Relaxed surfaces of Ac6TaO12 (R-3)

Miller indices refer to the conventional cell with roughly a = 10.7 Å, c = 10.2 Å. A slab's termination, or an adsorbate's site, needn't be the most stable one. Unless it was free, the lattice is the bulk crystal's, which may come from another functional.

A (21-31) slab (24 Ac, 48 O and 4 Ta atoms, net moment 4 μB), relaxed in r2SCAN:
76
Lattice="7.0329 0 0 3.0895 14.4497 0 0 0 28.3446" pbc="T T F"
O 6.835 8.475 8.243
O 3.229 10.361 8.314
O 6.707 12.657 8.335
O 3.213 6.378 8.553
O 0.515 0.386 8.928
Ac 7.894 10.546 8.923
O 2.96 1.856 8.992
Ac 4.913 0.11 9.102
Ac 4.224 4.236 9.217
Ac 4.385 12.366 9.194
Ac 4.396 8.42 9.338
Ac 8.097 6.568 9.454
Ta 1.123 2.099 9.625
O 6.209 2.588 9.586
O 1.641 4.037 9.776
O 5.757 6.219 9.817
O 8.962 12.376 10.017
O 5.695 10.4 10.126
O 8.874 8.756 10.54
O 4.574 0.141 11.435
O 1.206 1.805 11.46
O 4.375 4.288 11.554
O 4.344 12.629 11.643
O 1.443 6.45 11.96
O 4.02 8.019 11.998
Ac 5.667 2.187 12.323
Ac 5.838 6.224 12.4
Ta 2.084 8.379 12.521
Ac 5.322 10.446 12.536
Ac 9.048 12.679 12.534
Ac 2.154 4.049 12.576
Ac 5.481 14.417 12.841
O 7.145 8.641 12.944
O 2.649 10.211 13.009
O 6.838 4.061 13.314
O 6.791 12.362 13.336
O 3.541 2.072 13.538
O 6.783 0.422 13.883
O 2.31 7.903 14.462
O 5.551 6.253 14.806
O 2.254 4.264 15.03
O 5.391 10.413 15.009
O 9.533 12.564 15.335
O 5.037 14.133 15.4
Ac 6.701 8.358 15.504
Ac 6.938 4.276 15.768
Ac 3.134 10.096 15.81
Ac 6.86 12.329 15.808
Ta 10.098 14.395 15.824
Ac 3.255 2.101 15.945
Ac 3.425 6.139 16.022
O 5.072 0.306 16.346
O 0.617 1.875 16.385
O 7.838 10.145 16.701
O 4.717 4.037 16.79
O 7.887 6.52 16.885
O 4.518 8.184 16.909
O 3.308 14.018 17.805
O 6.487 12.375 18.219
O 3.22 10.399 18.327
O 3.335 2.106 18.528
O 7.452 4.288 18.568
Ta 7.969 6.226 18.72
O 2.883 5.737 18.759
Ac 0.996 1.757 18.89
Ac 7.786 14.354 19.007
Ac 4.869 4.089 19.128
Ac 4.179 8.215 19.242
Ac 7.797 10.409 19.151
O 6.133 6.469 19.353
O 8.578 7.939 19.417
Ac 4.288 12.229 19.421
O 5.879 1.947 19.792
O 5.475 10.118 20.01
O 8.953 12.414 20.03
O 5.347 14.299 20.102

A (0001) slab (18 Ac, 36 O and 3 Ta atoms, net moment 3 μB), relaxed in r2SCAN:
57
Lattice="10.6494 0 0 5.3247 9.2226 0 0 0 24.7697" pbc="T T F"
O 1.698 0.38 8.124
O 9.471 1.281 8.124
O 4.805 7.562 8.124
O 11.995 4.487 8.342
O 8.538 5.814 8.342
O 11.416 8.144 8.342
Ac 9.824 3.755 8.883
Ac 13.134 6.63 8.883
Ac 8.99 8.06 8.883
Ta 0 0 8.994
Ac 7.09 1.058 9.159
Ac 2.696 2.553 9.159
Ac 6.188 5.611 9.159
O 4.552 1.008 9.543
O 7.501 3.438 9.543
O 3.922 4.777 9.543
O 11.151 1.713 10.176
O 6.557 7.932 10.176
O 14.24 8.8 10.176
O 10.085 4.515 11.305
O 12.346 6.476 11.305
O 9.517 7.454 11.305
O 6.788 1.318 11.555
O 3.072 2.685 11.555
O 6.114 5.219 11.555
Ac 4.514 0.703 12.21
Ac 7.783 3.558 12.21
Ac 3.677 4.961 12.21
Ta 10.649 6.148 12.385
Ac 11.46 2.371 12.56
Ac 6.973 7.336 12.56
Ac 13.516 8.739 12.56
O 2.252 0.389 13.214
O 9.187 1.756 13.214
O 4.535 7.078 13.214
O 11.782 4.843 13.465
O 8.953 5.82 13.465
O 11.214 7.782 13.465
O 4.823 1.361 14.594
O 7.059 3.496 14.594
O 4.092 4.365 14.594
O 11.422 2.066 15.227
O 6.728 7.52 15.227
O 13.798 8.859 15.227
Ac 2.628 0.521 15.611
Ac 8.884 2.016 15.611
Ac 4.462 6.686 15.611
Ta 5.325 3.074 15.776
Ac 12.309 4.237 15.887
Ac 8.164 5.667 15.887
Ac 11.475 8.541 15.887
O 9.883 4.152 16.428
O 12.761 6.483 16.428
O 9.304 7.81 16.428
O 6.503 1.794 16.645
O 3.626 2.694 16.645
O 5.844 4.735 16.645

A (10-10) slab (24 Ac, 48 O and 4 Ta atoms, net moment 3.9 μB), relaxed in r2SCAN:
76
Lattice="10.2435 0 0 0 10.6494 0 0 0 27.8779" pbc="T T F"
O 7.252 0.962 8.013
Ac 6.398 3.298 8.089
O 4.119 3.645 8.141
O 5.697 6.015 8.224
O 1.025 5.945 8.273
Ac 3.371 6.007 8.658
Ac 0.225 8.233 8.903
O 2.609 8.255 8.975
O 8.051 9.134 9.236
Ta 6.984 0.05 9.631
O 0.832 2.253 9.714
O 7.575 4.407 9.843
O 5.738 1.779 9.961
Ac 10.139 4.437 9.96
Ac 3.313 2.537 10.063
Ac 6.906 6.998 10.253
O 9.491 6.7 10.523
O 5.684 9.517 10.457
O 2.33 4.804 10.775
O 0.707 9.207 11.017
O 7.939 0.649 11.147
O 4.478 6.463 11.089
Ac 3.28 8.965 11.18
O 2.617 0.731 11.477
Ac 0.159 0.831 11.787
Ac 6.939 2.987 11.945
O 9.499 3.19 11.994
O 4.466 3.666 12.07
Ta 3.399 5.383 12.431
O 7.463 7.478 12.593
O 2.32 7.028 12.758
Ac 10.081 7.758 12.829
Ac 6.7 9.79 13.188
O 4.201 9.811 13.37
Ac 3.577 1.579 13.618
O 6.101 1.426 13.674
O 2.335 4.195 13.674
O 9.191 10.061 13.827
O 4.467 5.913 14.05
O 1.08 1.13 14.204
O 7.557 3.898 14.204
Ac 10.081 3.746 14.26
O 9.457 6.163 14.508
Ac 6.958 6.184 14.69
Ac 3.577 8.216 15.049
O 1.095 8.946 15.12
O 6.195 8.496 15.284
Ta 0.015 10.591 15.447
O 9.192 1.659 15.808
O 4.159 2.135 15.884
Ac 6.719 2.338 15.933
Ac 3.255 4.493 16.091
O 0.797 4.593 16.401
O 5.719 4.675 16.731
Ac 0.134 7.009 16.698
O 9.18 9.511 16.789
O 2.707 6.767 16.861
O 1.085 0.521 17.103
O 7.974 6.457 17.42
O 4.167 9.274 17.355
Ac 6.752 8.976 17.625
Ac 0.101 2.788 17.815
Ac 3.519 0.888 17.918
O 7.92 3.545 17.917
O 6.083 0.918 18.035
O 2.583 3.072 18.164
Ta 6.675 5.275 18.247
O 5.607 6.84 18.642
O 0.806 7.719 18.903
Ac 3.189 7.741 18.975
Ac 0.044 9.967 19.22
O 2.389 10.029 19.605
O 9.539 1.68 19.737
O 7.961 9.959 19.654
Ac 7.26 2.027 19.789
O 6.406 4.363 19.865
